Relaxed surfaces of LiCu3Si (Cmcm)

Miller indices refer to the conventional cell with roughly a = 4.1 Å, b = 14.1 Å, c = 4.1 Å. A slab's termination, or an adsorbate's site, needn't be the most stable one. Unless it was free, the lattice is the bulk crystal's, which may come from another functional.

A (001) slab (12 Cu, 4 Li and 4 Si atoms), relaxed in RPBE:
20
Lattice="4.1742 0 0 2.0871 7.1016 0 0 0 20.3818" pbc="T T F"
Li 2.089 4.979 6.687
Cu 4.176 0.839 6.89
Si 2.089 1.998 7.113
Cu 4.175 3.349 7.171
Cu 4.177 6.61 7.317
Cu 2.09 3.543 9.031
Si 4.178 4.921 8.983
Cu 2.09 6.36 8.996
Li 4.177 2.093 9.264
Cu 2.089 0.877 9.38
Cu 4.172 6.224 11.001
Li 2.084 5.009 11.117
Cu 4.172 0.742 11.386
Si 2.083 2.181 11.399
Cu 4.171 3.558 11.351
Cu 2.085 0.492 13.065
Cu 2.086 3.753 13.211
Si 4.172 5.104 13.269
Cu 2.085 6.263 13.492
Li 4.172 2.123 13.694

A (001) slab with N added as an adsorbate (24 Cu, 8 Li, 1 N and 8 Si atoms), relaxed in RPBE with the first 20 atoms held:
41
Lattice="2.0871 7.1016 0 -8.3484 0 0 0 0 20.3818" pbc="T T F"
Li -6.26 4.979 5.437
Li -2.085 4.979 5.437
Cu -4.172 0.839 5.64
Cu 0.002 0.839 5.64
Si -6.26 1.998 5.863
Si -2.085 1.998 5.863
Cu -4.173 3.349 5.921
Cu 0.001 3.349 5.921
Cu -4.172 6.61 6.067
Cu 0.002 6.61 6.067
Si -4.17 4.921 7.733
Si 0.004 4.921 7.733
Cu -6.259 6.36 7.746
Cu -2.085 6.36 7.746
Cu -6.258 3.543 7.781
Cu -2.084 3.543 7.781
Li -4.171 2.093 8.014
Li 0.003 2.093 8.014
Cu -6.259 0.877 8.13
Cu -2.085 0.877 8.13
Cu -4.124 6.216 9.756
Cu -0.062 6.261 9.789
Cu 0.05 3.604 9.947
Li -6.275 5.083 9.901
Cu -4.232 3.593 9.968
Li -2.08 4.938 9.966
Cu 0.003 0.711 10.077
Cu -4.195 0.766 10.058
Si -6.271 2.188 10.087
Si -2.087 2.201 10.169
Cu -6.312 0.554 11.788
Cu -6.245 3.667 11.933
N -2.079 2.12 11.97
Si 0.024 5.037 11.997
Si -4.163 5.097 11.998
Cu -2.006 0.258 12.097
Cu -2.132 6.331 12.098
Cu -6.191 6.147 12.309
Li -4.041 2.15 12.398
Li -0.118 2.183 12.414
Cu -2.085 3.968 12.432

A (001) slab (24 Cu, 8 Li and 8 Si atoms), relaxed in RPBE with the first 20 atoms held:
40
Lattice="2.0871 7.1016 0 -8.3484 0 0 0 0 20.3818" pbc="T T F"
Li -6.26 4.979 5.437
Li -2.085 4.979 5.437
Cu -4.172 0.839 5.64
Cu 0.002 0.839 5.64
Si -6.26 1.998 5.863
Si -2.085 1.998 5.863
Cu -4.173 3.349 5.921
Cu 0.001 3.349 5.921
Cu -4.172 6.61 6.067
Cu 0.002 6.61 6.067
Si -4.17 4.921 7.733
Si 0.004 4.921 7.733
Cu -6.259 6.36 7.746
Cu -2.085 6.36 7.746
Cu -6.258 3.543 7.781
Cu -2.084 3.543 7.781
Li -4.171 2.093 8.014
Li 0.003 2.093 8.014
Cu -6.259 0.877 8.13
Cu -2.085 0.877 8.13
Cu -4.185 6.227 9.747
Cu -0.013 6.226 9.747
Li -6.271 5.015 9.87
Li -2.099 5.013 9.869
Cu -4.183 0.75 10.137
Cu -0.008 0.747 10.138
Si -6.274 2.185 10.14
Si -2.096 2.181 10.142
Cu -4.185 3.563 10.08
Cu -0.012 3.565 10.077
Cu -6.266 0.496 11.809
Cu -2.093 0.492 11.809
Cu -6.264 3.754 11.957
Cu -2.092 3.754 11.956
Si -4.18 5.11 12.018
Si -0.003 5.109 12.016
Cu -6.266 6.261 12.229
Cu -2.092 6.258 12.222
Li -4.179 2.128 12.43
Li -0.006 2.13 12.432
